Relaxed crystal structures

Y2Pd2In (P4/mbm), relaxed in r2SCAN:
{"group": "P4/mbm", "cell": {"a": 7.709, "c": 3.7}, "sites": [["Y", "4g", 0.1745, 0.6745, 0], ["Pd", "4h", 0.3725, 0.8725, 0.5], ["In", "2b", 0, 0, 0.5]]}

Y2Rh2In (P4/mbm), relaxed in r2SCAN:
{"group": "P4/mbm", "cell": {"a": 7.428, "c": 3.82}, "sites": [["Y", "4g", 0.1695, 0.6695, 0], ["Rh", "4h", 0.3664, 0.8664, 0.5], ["In", "2b", 0, 0, 0.5]]}

La2Ni2In (P4/mbm), relaxed in r2SCAN:
{"group": "P4/mbm", "cell": {"a": 7.631, "c": 3.871}, "sites": [["La", "4g", 0.1773, 0.6773, 0], ["Ni", "4h", 0.383, 0.883, 0.5], ["In", "2b", 0, 0, 0.5]]}

Th2Ni2In (P4/mbm), relaxed in r2SCAN:
{"group": "P4/mbm", "cell": {"a": 7.617, "c": 3.721}, "sites": [["Th", "4g", 0.173, 0.673, 0], ["Ni", "4h", 0.3751, 0.8751, 0.5], ["In", "2b", 0, 0, 0.5]]}

Th2Rh2In (P4/mbm), relaxed in PBE:
{"group": "P4/mbm", "cell": {"a": 7.802, "c": 3.794}, "sites": [["Th", "4g", 0.171, 0.671, 0], ["Rh", "4h", 0.3661, 0.8661, 0.5], ["In", "2b", 0, 0, 0.5]]}

Th2Ru2In (P4/mbm), relaxed in PBE:
{"group": "P4/mbm", "cell": {"a": 7.682, "c": 3.843}, "sites": [["Th", "4g", 0.1677, 0.6677, 0], ["Ru", "4h", 0.3639, 0.8639, 0.5], ["In", "2b", 0, 0, 0.5]]}

Th2Rh2In (P4/mbm), relaxed in r2SCAN:
{"group": "P4/mbm", "cell": {"a": 7.772, "c": 3.78}, "sites": [["Th", "4g", 0.1718, 0.6718, 0], ["Rh", "4h", 0.3655, 0.8655, 0.5], ["In", "2b", 0, 0, 0.5]]}
